Relaxed crystal structures

Ag6Al (C2/m), relaxed in r2SCAN:
{"group": "C2/m", "cell": {"a": 9.071, "b": 4.123, "c": 6.4, "beta": 97.86}, "sites": [["Ag", "4i", 0.1433, 0, 0.421], ["Ag", "4i", 0.2819, 0, 0.8599], ["Ag", "4i", 0.4333, 0, 0.2816], ["Al", "2a", 0, 0, 0]]}

SrAg8Ga4 (I4/mmm), relaxed in r2SCAN:
{"group": "I4/mmm", "cell": {"a": 9.472, "c": 5.287}, "sites": [["Sr", "2a", 0, 0, 0], ["Ag", "8i", 0.3517, 0, 0], ["Ag", "8j", 0.2799, 0.5, 0], ["Ga", "8f", 0.25, 0.25, 0.25]]}

SrAg8Ga4 (I4/mmm), relaxed in r2SCAN:
{"group": "I4/mmm", "cell": {"a": 9.468, "c": 5.547}, "sites": [["Sr", "2a", 0, 0, 0], ["Ga", "8i", 0.3614, 0, 0], ["Ag", "8j", 0.2824, 0.5, 0], ["Ag", "8f", 0.25, 0.25, 0.25]]}

CaAg4Ga2 (P42/mnm), relaxed in r2SCAN:
{"group": "P4_2/mnm", "cell": {"a": 8.132, "c": 4.098}, "sites": [["Ca", "2a", 0, 0, 0], ["Ag", "8i", 0.164, 0.5841, 0], ["Ga", "4f", 0.2843, 0.2843, 0]]}

CaAg4Ga2 (I4/mmm), relaxed in r2SCAN:
{"group": "I4/mmm", "cell": {"a": 6.994, "c": 5.36}, "sites": [["Ca", "2a", 0, 0, 0], ["Ag", "8h", 0.303, 0.303, 0], ["Ga", "4d", 0, 0.5, 0.25]]}

SrAg6Ge2 (P4/mmm), relaxed in r2SCAN:
{"group": "P4/mmm", "cell": {"a": 4.468, "c": 8.897}, "sites": [["Sr", "1a", 0, 0, 0], ["Ag", "1b", 0, 0, 0.5], ["Ag", "1d", 0.5, 0.5, 0.5], ["Ag", "4i", 0, 0.5, 0.2989], ["Ge", "2h", 0.5, 0.5, 0.14]]}

YAg4Al2 (I4/mmm), relaxed in r2SCAN:
{"group": "I4/mmm", "cell": {"a": 6.905, "c": 5.363}, "sites": [["Y", "2a", 0, 0, 0], ["Ag", "8h", 0.3023, 0.3023, 0], ["Al", "4d", 0, 0.5, 0.25]]}

PtAg8 (I4/mmm), relaxed in r2SCAN:
{"group": "I4/mmm", "cell": {"a": 8.654, "c": 4.078}, "sites": [["Pt", "2a", 0, 0, 0], ["Ag", "8h", 0.3351, 0.3351, 0], ["Ag", "8i", 0.3315, 0, 0]]}

CaAg4Al2 (I4/mmm), relaxed in r2SCAN:
{"group": "I4/mmm", "cell": {"a": 6.91, "c": 5.431}, "sites": [["Ca", "2a", 0, 0, 0], ["Ag", "8h", 0.3007, 0.3007, 0], ["Al", "4d", 0, 0.5, 0.25]]}
